Relaxed point defects in RbTlGaAlS4 (C2/c)

Each is one defect in a periodic cell, named by the atoms that it adds and removes. Nearby atoms may have rearranged, and its site needn't be the most stable one. Unless it was free, the lattice is the bulk crystal's, which may come from another functional.

Al in place of one Rb atom (Al9Ga8Rb7S32Tl8, charge +1, atomic moments summing to 0.4 μB), relaxed in r2SCAN:
64
Lattice="0 -10.4187 0 -10.4241 0 0.0218 2.6277 0 -15.231" pbc="T T T"
S -3.413 -8.348 -14.022
S -0.647 -5.888 -14.017
S 2.084 -3.419 -14.038
S -5.87 -0.669 -14.004
Rb 1.921 -8.463 -13.721
Tl -5.741 -5.894 -13.645
Rb -3.271 -3.212 -13.632
Tl -0.608 -0.694 -13.411
Al 0.638 -4.555 -12.764
Al -4.538 -9.81 -12.747
Ga -1.97 -7.184 -12.653
Ga -7.159 -2.006 -12.639
S -0.62 -3.27 -11.464
S 1.962 -0.583 -11.463
S -0.58 -8.487 -11.42
S -5.879 -8.441 -11.377
S -3.231 -5.748 -11.38
S -3.238 -0.604 -11.425
S -8.435 -5.867 -11.324
S -5.764 -3.266 -11.325
Al -1.915 -9.751 -10.123
Ga -4.388 -7.189 -10.141
Al -7.177 -4.429 -10.096
Ga 0.679 -1.93 -10.147
Al -7.555 -7.573 -9.986
Rb -3.087 -3.109 -9.184
Tl -0.709 -6.23 -9.147
Tl -6.252 -0.724 -9.113
S -6.086 -6.098 -8.872
S -0.671 -0.67 -8.809
S -3.148 -8.431 -8.734
S -8.403 -3.18 -8.722
S 0.685 -7.106 -6.504
S -4.609 -1.978 -6.462
S -7.146 -9.783 -6.389
S -1.97 -4.591 -6.403
Rb -4.602 -7.215 -5.976
Rb 0.624 -1.967 -6.018
Tl -1.994 -9.821 -5.732
Tl -7.244 -4.59 -5.664
Ga -8.507 -8.448 -5.115
Al -0.62 -5.892 -5.118
Ga -3.316 -3.266 -5.085
Al -5.857 -0.697 -5.083
S -4.574 -9.802 -3.779
S 0.641 -9.829 -3.841
S -7.155 -7.169 -3.769
S -1.97 -7.16 -3.835
S -4.578 -4.643 -3.777
S 0.641 -4.572 -3.788
S -1.947 -1.968 -3.796
S -7.205 -1.948 -3.778
Ga -0.634 -8.463 -2.537
Al -8.506 -5.907 -2.48
Ga -5.835 -3.239 -2.494
Al -3.288 -0.707 -2.493
Tl -7.249 -9.729 -1.859
Tl -2.02 -4.53 -1.858
Rb -4.537 -7.231 -1.571
Rb -9.787 -1.981 -1.56
S -1.953 -9.809 -1.22
S -7.179 -4.594 -1.189
S -9.747 -7.199 -1.119
S -4.513 -1.991 -1.108

Al in place of one Tl atom (Al9Ga8Rb8S32Tl7, charge +2), relaxed in r2SCAN:
64
Lattice="0 -10.4187 0 -10.4241 0 0.0218 2.6277 0 -15.231" pbc="T T T"
S -3.129 -8.615 -14.186
S 1.866 -3.19 -14.189
S -0.611 -5.87 -14.042
S -5.822 -0.662 -14.035
Rb 1.977 -8.422 -13.742
Rb -3.283 -3.273 -13.717
Tl -0.581 -0.708 -13.711
Al -4.473 -9.757 -12.82
Ga -1.948 -7.254 -12.831
Al 0.712 -4.523 -12.82
Ga -7.203 -1.994 -12.814
S -5.818 -8.287 -11.561
Al -5.829 -5.878 -11.583
S -3.43 -5.877 -11.549
S -8.25 -5.836 -11.503
S -5.849 -3.469 -11.5
S -0.635 -8.397 -11.381
S -0.6 -3.406 -11.397
S -8.359 -0.641 -11.418
S -3.37 -0.609 -11.351
Al -1.917 -9.796 -10.18
Ga 0.667 -1.949 -10.218
Ga -4.296 -7.429 -10.065
Al -7.332 -4.377 -10.012
Rb -8.45 -8.482 -9.226
Rb -3.143 -3.176 -9.229
Tl -0.822 -6.05 -9.061
S -5.842 -5.876 -9.101
Tl -6.049 -0.842 -9.036
S -0.616 -0.646 -8.872
S -8.44 -3.122 -8.658
S -3.074 -8.514 -8.645
S 0.643 -7.1 -6.55
S -4.561 -1.901 -6.518
S -7.116 -9.744 -6.445
S -1.947 -4.559 -6.444
Rb -4.608 -7.135 -6.012
Rb 0.577 -1.936 -5.987
Tl -1.962 -9.763 -5.674
Tl -7.182 -4.511 -5.666
Ga -8.5 -8.415 -5.143
Al -0.621 -5.865 -5.132
Ga -3.292 -3.211 -5.127
Al -5.822 -0.65 -5.115
S 0.655 -9.777 -3.867
S -1.964 -7.136 -3.859
S -7.178 -1.923 -3.859
S -4.555 -9.745 -3.82
S -7.161 -7.13 -3.83
S -4.563 -4.577 -3.842
S 0.663 -4.552 -3.841
S -1.948 -1.936 -3.808
Ga -0.603 -8.405 -2.534
Al -8.489 -5.87 -2.495
Ga -5.845 -3.215 -2.528
Al -3.289 -0.659 -2.515
Tl -7.255 -9.646 -1.865
Tl -1.976 -4.509 -1.887
Rb -4.542 -7.134 -1.64
Rb -9.706 -1.968 -1.63
S -1.946 -9.776 -1.236
S -7.161 -4.553 -1.231
S -9.717 -7.166 -1.138
S -4.529 -1.939 -1.144

Al in place of one Tl atom (Al9Ga8Rb8S32Tl7, charge +1, atomic moments summing to 0.4 μB), loosely relaxed in r2SCAN:
64
Lattice="0 -10.4187 0 -10.4241 0 0.0218 2.6277 0 -15.231" pbc="T T T"
S -3.147 -8.586 -14.136
S 1.871 -3.168 -14.132
S -0.612 -5.855 -14.007
S -5.834 -0.631 -13.999
Rb 1.951 -8.424 -13.736
Rb -3.277 -3.234 -13.726
Tl -0.535 -0.771 -13.508
Al -4.494 -9.719 -12.752
Ga -1.982 -7.208 -12.765
Al 0.724 -4.527 -12.761
Ga -7.177 -1.986 -12.741
Al -5.832 -5.86 -12.444
S -5.843 -8.247 -11.57
S -3.442 -5.812 -11.561
S -8.221 -5.838 -11.525
S -5.814 -3.466 -11.519
S -0.636 -8.413 -11.378
S -0.611 -3.364 -11.386
S -8.388 -0.61 -11.396
S -3.35 -0.6 -11.331
Ga 0.692 -1.966 -10.171
Al -1.957 -9.745 -10.136
Ga -4.502 -7.184 -10.026
Al -7.159 -4.52 -10.016
Rb -8.393 -8.419 -9.241
Rb -3.157 -3.194 -9.238
Tl -0.91 -6.142 -9.1
Tl -6.089 -0.899 -9.081
S -0.62 -0.626 -8.85
S -3.149 -8.396 -8.714
S -5.828 -5.829 -8.742
S -8.356 -3.176 -8.723
S 0.677 -7.088 -6.533
S -4.517 -1.874 -6.503
S -7.118 -9.755 -6.436
S -1.917 -4.549 -6.449
Rb -4.581 -7.189 -5.974
Rb 0.625 -1.97 -6.028
Tl -2.035 -9.837 -5.75
Tl -7.221 -4.581 -5.726
Ga -8.498 -8.436 -5.13
Al -0.618 -5.869 -5.126
Ga -3.271 -3.225 -5.13
Al -5.82 -0.654 -5.102
S 0.642 -9.821 -3.893
S -1.962 -7.15 -3.872
S -4.558 -4.602 -3.869
S -7.169 -1.931 -3.858
S -4.552 -9.767 -3.789
S -7.143 -7.146 -3.821
S 0.653 -4.56 -3.819
S -1.915 -1.939 -3.819
Ga -0.607 -8.431 -2.569
Ga -5.84 -3.238 -2.554
Al -8.488 -5.885 -2.505
Al -3.27 -0.682 -2.513
Tl -2.08 -4.416 -1.855
Tl -7.383 -9.529 -1.781
Rb -4.51 -7.169 -1.605
Rb -9.683 -1.99 -1.599
S -1.922 -9.793 -1.253
S -9.686 -7.225 -1.153
S -7.143 -4.584 -1.244
S -4.463 -2.03 -1.166

Tl in place of one S atom (Al8Ga8Rb8S31Tl9, charge +1), relaxed in r2SCAN:
64
Lattice="0 -10.4187 0 -10.4241 0 0.0218 2.6277 0 -15.231" pbc="T T T"
S 2.229 -3.628 -14.33
S -5.438 -0.859 -14.272
S -3.111 -8.559 -14.033
S -0.579 -5.885 -13.942
Rb 1.883 -8.356 -13.754
Tl -0.945 -0.4 -13.715
Tl -5.93 -5.781 -13.576
Rb -3.108 -3.387 -13.604
Ga -7.033 -2.027 -13.185
Al -4.467 -9.864 -12.772
Al 0.817 -4.532 -12.766
Ga -1.865 -7.25 -12.606
S -5.935 -8.637 -11.562
S -0.36 -3.003 -11.597
S -8.432 -5.899 -11.414
S -3.241 -5.906 -11.413
Tl -8.44 -0.784 -11.397
S -3.227 -0.748 -11.427
S -0.55 -8.619 -11.264
S -6.138 -2.964 -11.203
Ga -4.613 -7.263 -10.22
Al -2.009 -9.862 -10.065
Al -7.286 -4.529 -10.062
Ga 0.557 -2.038 -9.645
Tl -0.55 -5.769 -9.29
Rb -3.373 -3.379 -9.237
Rb -8.368 -8.343 -9.078
Tl -5.536 -0.395 -9.112
S -5.896 -5.894 -8.884
S -3.367 -8.573 -8.791
S -1.032 -0.854 -8.564
S -8.7 -3.632 -8.498
S 0.562 -7.161 -6.48
S -4.646 -1.953 -6.481
S -7.158 -9.766 -6.38
S -1.955 -4.547 -6.416
Rb -4.557 -7.124 -6.033
Rb 0.659 -1.921 -5.919
Tl -1.897 -9.643 -5.748
Tl -7.098 -4.481 -5.728
Ga -8.487 -8.389 -5.1
Al -0.64 -5.841 -5.099
Ga -3.286 -3.192 -5.121
Al -5.832 -0.644 -5.073
S -9.759 -9.743 -3.783
S -4.552 -9.723 -3.805
S -7.136 -7.093 -3.817
S -1.975 -7.084 -3.776
S -4.552 -4.556 -3.798
S -9.764 -4.538 -3.789
S -7.177 -1.886 -3.764
S -1.936 -1.896 -3.832
Ga -0.621 -8.388 -2.505
Al -8.468 -5.843 -2.496
Ga -5.825 -3.19 -2.488
Al -3.276 -0.642 -2.53
Tl -2.041 -4.444 -1.86
Tl -7.206 -9.643 -1.84
Rb -9.769 -1.924 -1.679
Rb -4.546 -7.126 -1.565
S -1.95 -9.764 -1.225
S -7.151 -4.543 -1.189
S -9.667 -7.167 -1.117
S -4.464 -1.951 -1.123

Tl in place of one S atom (Al8Ga8Rb8S31Tl9, charge +3), relaxed in r2SCAN:
64
Lattice="0 -10.4187 0 -10.4241 0 0.0218 2.6277 0 -15.231" pbc="T T T"
S -3.218 -8.567 -14.055
S 1.695 -3.066 -14.107
S -5.842 -0.671 -14.081
S -0.625 -5.889 -14.033
Tl -5.548 -6.235 -13.768
Tl -0.919 -0.429 -13.849
Rb 1.922 -8.485 -13.724
Rb -3.159 -3.345 -13.697
Ga -6.865 -2.411 -13.197
Al -4.485 -9.852 -12.68
Ga -1.895 -7.238 -12.697
Al 0.676 -4.597 -12.729
S -5.908 -8.58 -11.487
S -8.405 -5.909 -11.532
S -3.238 -5.883 -11.452
S -0.536 -8.538 -11.385
S -0.744 -3.358 -11.448
S -5.866 -3.208 -11.406
S -3.229 -0.757 -11.399
Tl -7.511 -0.849 -10.557
Al -1.923 -9.825 -10.198
Ga -4.567 -7.226 -10.217
Al -7.196 -4.632 -10.207
Ga 0.288 -2.4 -9.809
Tl -0.88 -6.082 -9.323
Rb -3.411 -3.348 -9.169
Rb -8.399 -8.209 -9.081
S -5.859 -5.877 -8.891
S -3.192 -8.496 -8.808
S -8.369 -3.272 -8.769
S -0.588 -0.646 -8.806
Tl -5.215 -0.116 -8.62
S 0.561 -7.119 -6.489
S -4.691 -1.956 -6.458
S -7.191 -9.748 -6.395
S -1.96 -4.516 -6.443
Rb -4.571 -7.091 -6.002
Rb 0.635 -1.933 -5.973
Tl -1.854 -9.612 -5.69
Tl -7.18 -4.512 -5.684
Ga -8.526 -8.351 -5.091
Al -0.659 -5.819 -5.114
Ga -3.276 -3.193 -5.106
Al -5.89 -0.634 -5.057
S -4.592 -9.714 -3.822
S 0.641 -9.734 -3.811
S -7.174 -7.078 -3.795
S -1.997 -7.082 -3.808
S -4.581 -4.534 -3.799
S 0.624 -4.509 -3.821
S -7.229 -1.892 -3.773
S -1.957 -1.877 -3.831
Ga -0.649 -8.376 -2.508
Al -8.527 -5.826 -2.497
Ga -5.866 -3.187 -2.492
Al -3.309 -0.625 -2.543
Tl -7.189 -9.72 -1.887
Tl -1.993 -4.511 -1.881
Rb -9.835 -1.908 -1.663
Rb -4.576 -7.137 -1.609
S -1.996 -9.741 -1.232
S -7.225 -4.511 -1.182
S -9.78 -7.088 -1.109
S -4.544 -1.894 -1.139

Tl in place of one S atom (Al8Ga8Rb8S31Tl9, charge -1), loosely relaxed in r2SCAN:
64
Lattice="0 -10.4187 0 -10.4241 0 0.0218 2.6277 0 -15.231" pbc="T T T"
S 2.274 -3.687 -14.203
S -5.411 -0.864 -14.17
S -3.321 -8.303 -13.995
S -0.704 -5.752 -13.913
Rb 1.752 -7.989 -13.849
Tl -1.225 -0.258 -13.773
Rb -3.121 -3.313 -13.555
Tl -5.806 -5.846 -13.381
Ga -6.961 -2.082 -12.767
Al -4.53 -9.792 -12.749
Al 0.788 -4.474 -12.72
Ga -2.005 -7.082 -12.547
Tl 1.455 -0.483 -12.236
S -5.987 -8.591 -11.507
S -0.408 -3.027 -11.51
S -3.216 -0.614 -11.411
S 1.905 -5.879 -11.331
S -3.329 -5.815 -11.251
S -5.71 -3.476 -11.298
S -0.68 -8.381 -11.246
Ga -4.643 -7.306 -10.096
Al -2.006 -9.75 -10.02
Al -7.176 -4.615 -10.028
Ga 0.928 -1.695 -9.918
Tl -6.28 -0.992 -9.618
Tl -0.507 -5.647 -9.429
Rb -3.124 -3.123 -9.187
Rb -8.485 -8.495 -9.141
S -3.383 -8.577 -8.703
S -5.991 -6.04 -8.739
S -8.432 -3.394 -8.589
S -0.803 -0.656 -8.621
S 0.566 -7.213 -6.465
S -4.634 -2.021 -6.46
S -7.161 -9.825 -6.401
S -1.939 -4.588 -6.398
Rb -4.556 -7.207 -5.995
Rb 0.629 -2.019 -5.978
Tl -1.817 -9.617 -5.945
Tl -6.983 -4.425 -5.877
Ga -8.469 -8.46 -5.101
Al -0.62 -5.877 -5.08
Ga -3.269 -3.246 -5.096
Al -5.836 -0.691 -5.085
S -9.747 -9.842 -3.808
S -4.555 -9.783 -3.808
S -7.113 -7.146 -3.839
S -1.967 -7.117 -3.772
S -9.758 -4.564 -3.769
S -4.525 -4.634 -3.79
S -1.908 -1.954 -3.812
S -7.179 -1.944 -3.771
Ga -0.601 -8.46 -2.56
Al -8.442 -5.891 -2.528
Ga -5.819 -3.263 -2.514
Al -3.258 -0.684 -2.546
Tl -2.013 -4.449 -1.759
Tl -7.233 -9.678 -1.742
Rb -4.536 -7.167 -1.56
Rb -9.742 -1.972 -1.534
S -1.946 -9.785 -1.238
S -9.618 -7.264 -1.181
S -7.13 -4.606 -1.198
S -4.444 -2.032 -1.167

Tl in place of one S atom (Al8Ga8Rb8S31Tl9, charge -3), relaxed in r2SCAN:
64
Lattice="0 -10.4187 0 -10.4241 0 0.0218 2.6277 0 -15.231" pbc="T T T"
S 1.996 -3.464 -14.185
S -3.217 -8.403 -14.112
S -5.551 -0.73 -14.139
S -0.653 -5.865 -14.046
Rb 1.812 -8.156 -13.845
Rb -3.198 -3.201 -13.642
Tl -0.35 -0.979 -13.372
Tl -5.877 -5.793 -13.325
Al -4.412 -9.77 -12.774
Ga -1.989 -7.143 -12.669
Al 0.701 -4.579 -12.737
Ga -7.224 -1.886 -12.632
S -5.745 -8.474 -11.488
S -3.305 -5.74 -11.451
S -3.115 -0.609 -11.456
Tl 1.861 -10.405 -11.438
S -8.401 -5.891 -11.424
S -0.691 -3.494 -11.388
S -5.766 -3.42 -11.43
S -0.646 -8.322 -11.281
Ga -4.468 -7.188 -10.153
Ga 0.735 -1.961 -10.168
Al -1.939 -9.742 -10.063
Al -7.147 -4.556 -10.097
Tl -0.787 -5.868 -9.465
Tl -6.235 -0.85 -9.524
Rb -3.287 -3.087 -9.215
Rb -8.27 -8.096 -9
S -5.799 -5.87 -8.804
S -3.17 -8.382 -8.721
S -0.855 -0.709 -8.662
S -8.461 -3.49 -8.626
S -7.195 -9.788 -6.385
S 0.515 -7.251 -6.418
S -2.002 -4.578 -6.402
S -4.648 -2.043 -6.417
Tl -1.8 -9.632 -6.08
Rb 0.574 -2.012 -6.064
Rb -4.617 -7.212 -6.011
Tl -6.99 -4.374 -6.007
Al -0.685 -5.874 -5.1
Al -5.87 -0.684 -5.1
Ga -8.512 -8.477 -5.026
Ga -3.299 -3.259 -5.033
S -4.546 -9.786 -3.867
S 0.627 -4.544 -3.858
S -7.256 -1.953 -3.857
S 0.624 -9.86 -3.805
S -7.158 -7.142 -3.814
S -2.04 -7.135 -3.828
S -4.565 -4.658 -3.768
S -1.924 -1.987 -3.757
Ga -0.675 -8.469 -2.591
Al -8.502 -5.87 -2.567
Ga -5.888 -3.258 -2.582
Al -3.288 -0.685 -2.56
Rb -4.606 -7.173 -1.612
Tl -1.786 -4.718 -1.59
Rb -9.786 -1.923 -1.519
Tl -6.881 -10.037 -1.416
S -2.011 -9.767 -1.245
S -9.822 -7.11 -1.229
S -7.227 -4.555 -1.239
S -4.646 -1.907 -1.221

Tl in place of one S atom (Al8Ga8Rb8S31Tl9, charge +2, atomic moments summing to 0.5 μB), loosely relaxed in r2SCAN:
64
Lattice="0 -10.4187 0 -10.4241 0 0.0218 2.6277 0 -15.231" pbc="T T T"
S 1.704 -3.106 -14.18
S -3.279 -8.58 -14.074
S -0.671 -5.883 -14.139
S -5.96 -0.593 -13.956
Tl -0.895 -0.495 -13.779
Rb 1.966 -8.512 -13.711
Tl -5.616 -6.183 -13.688
Rb -3.369 -3.204 -13.693
Ga -7.196 -2.142 -12.887
Ga -1.931 -7.22 -12.781
Al 0.608 -4.566 -12.83
Al -4.549 -9.792 -12.629
S 1.939 -5.886 -11.603
S -3.232 -5.801 -11.557
S -0.79 -3.298 -11.567
S -0.515 -8.499 -11.523
S -5.886 -8.494 -11.389
S -5.914 -3.283 -11.426
S -3.26 -0.652 -11.317
Al -1.857 -9.707 -10.221
Ga -4.494 -7.124 -10.218
Al -7.234 -4.664 -10.216
Ga 0.46 -2.19 -10.141
Tl -7.246 -1.008 -10.079
Tl -0.703 -5.904 -9.48
Rb -3.377 -3.323 -9.197
Rb -8.405 -8.263 -9.134
S -2.943 -8.207 -8.851
S -5.852 -5.85 -8.878
S -0.5 -0.569 -8.912
S -8.548 -3.416 -8.818
Tl -4.906 -10.344 -8.453
S 0.535 -7.209 -6.487
S -7.224 -9.809 -6.376
S -1.989 -4.568 -6.411
S -4.714 -2.086 -6.407
Rb -4.564 -7.097 -6.012
Rb 0.583 -1.99 -6.045
Tl -1.796 -9.589 -5.718
Tl -7.129 -4.48 -5.7
Ga -8.543 -8.418 -5.072
Al -0.661 -5.875 -5.122
Al -5.908 -0.705 -5.059
Ga -3.282 -3.258 -5.04
S -4.594 -9.77 -3.853
S 0.626 -9.821 -3.8
S -7.17 -7.134 -3.807
S -2.008 -7.135 -3.814
S 0.628 -4.557 -3.843
S -7.257 -1.95 -3.772
S -1.95 -1.922 -3.794
S -4.576 -4.616 -3.742
Ga -0.648 -8.428 -2.519
Al -8.525 -5.878 -2.521
Ga -5.872 -3.233 -2.49
Al -3.316 -0.661 -2.539
Tl -7.178 -9.778 -1.873
Tl -1.942 -4.598 -1.838
Rb -4.597 -7.205 -1.621
Rb -9.8 -1.957 -1.602
S -2.008 -9.766 -1.232
S -7.219 -4.576 -1.2
S -9.786 -7.129 -1.13
S -4.604 -1.886 -1.141

Tl in place of one S atom (Al8Ga8Rb8S31Tl9, charge -2, atomic moments summing to 0.4 μB), relaxed in r2SCAN:
64
Lattice="0 -10.4187 0 -10.4241 0 0.0218 2.6277 0 -15.231" pbc="T T T"
S 1.993 -3.452 -14.205
S -5.516 -0.786 -14.171
S -3.182 -8.454 -14.101
S -0.708 -5.804 -13.985
Rb 1.72 -8.035 -13.889
Rb -3.21 -3.247 -13.637
Tl -0.536 -0.843 -13.409
Tl -5.82 -5.874 -13.342
Al -4.445 -9.789 -12.789
Al 0.693 -4.514 -12.723
Ga -7.142 -1.983 -12.712
Ga -2.002 -7.168 -12.644
Tl 1.889 -0.014 -11.645
S -5.811 -8.461 -11.546
S 1.952 -5.871 -11.42
S -3.29 -5.786 -11.382
S -5.756 -3.464 -11.421
S -0.622 -3.298 -11.389
S -3.211 -0.634 -11.406
S -0.685 -8.386 -11.254
Ga -4.533 -7.227 -10.123
Al -7.174 -4.576 -10.084
Ga 0.811 -1.866 -10.058
Al -2.008 -9.76 -10.021
Tl -6.206 -0.937 -9.587
Tl -0.71 -5.817 -9.474
Rb -3.232 -3.161 -9.2
Rb -8.357 -8.224 -9.046
S -5.878 -5.92 -8.788
S -3.294 -8.475 -8.685
S -0.849 -0.704 -8.651
S -8.428 -3.438 -8.608
S -4.627 -2.009 -6.452
S -7.171 -9.794 -6.392
S 0.562 -7.209 -6.422
S -1.965 -4.576 -6.4
Tl -1.866 -9.695 -5.968
Rb -4.601 -7.181 -5.997
Rb 0.602 -2 -6.038
Tl -7.054 -4.431 -5.93
Al -0.657 -5.875 -5.089
Ga -3.282 -3.24 -5.073
Al -5.849 -0.682 -5.103
Ga -8.486 -8.464 -5.05
S 0.656 -9.851 -3.815
S -4.55 -9.768 -3.848
S -7.128 -7.14 -3.818
S -1.998 -7.135 -3.8
S -4.546 -4.625 -3.792
S 0.638 -4.552 -3.815
S -1.919 -1.954 -3.791
S -7.221 -1.94 -3.835
Ga -0.626 -8.468 -2.567
Ga -5.846 -3.239 -2.559
Al -3.286 -0.678 -2.554
Al -8.464 -5.875 -2.545
Tl -1.876 -4.608 -1.692
Tl -7.025 -9.92 -1.557
Rb -4.572 -7.159 -1.601
Rb -9.764 -1.951 -1.545
S -1.978 -9.784 -1.248
S -9.72 -7.171 -1.209
S -7.17 -4.561 -1.233
S -4.583 -1.918 -1.194
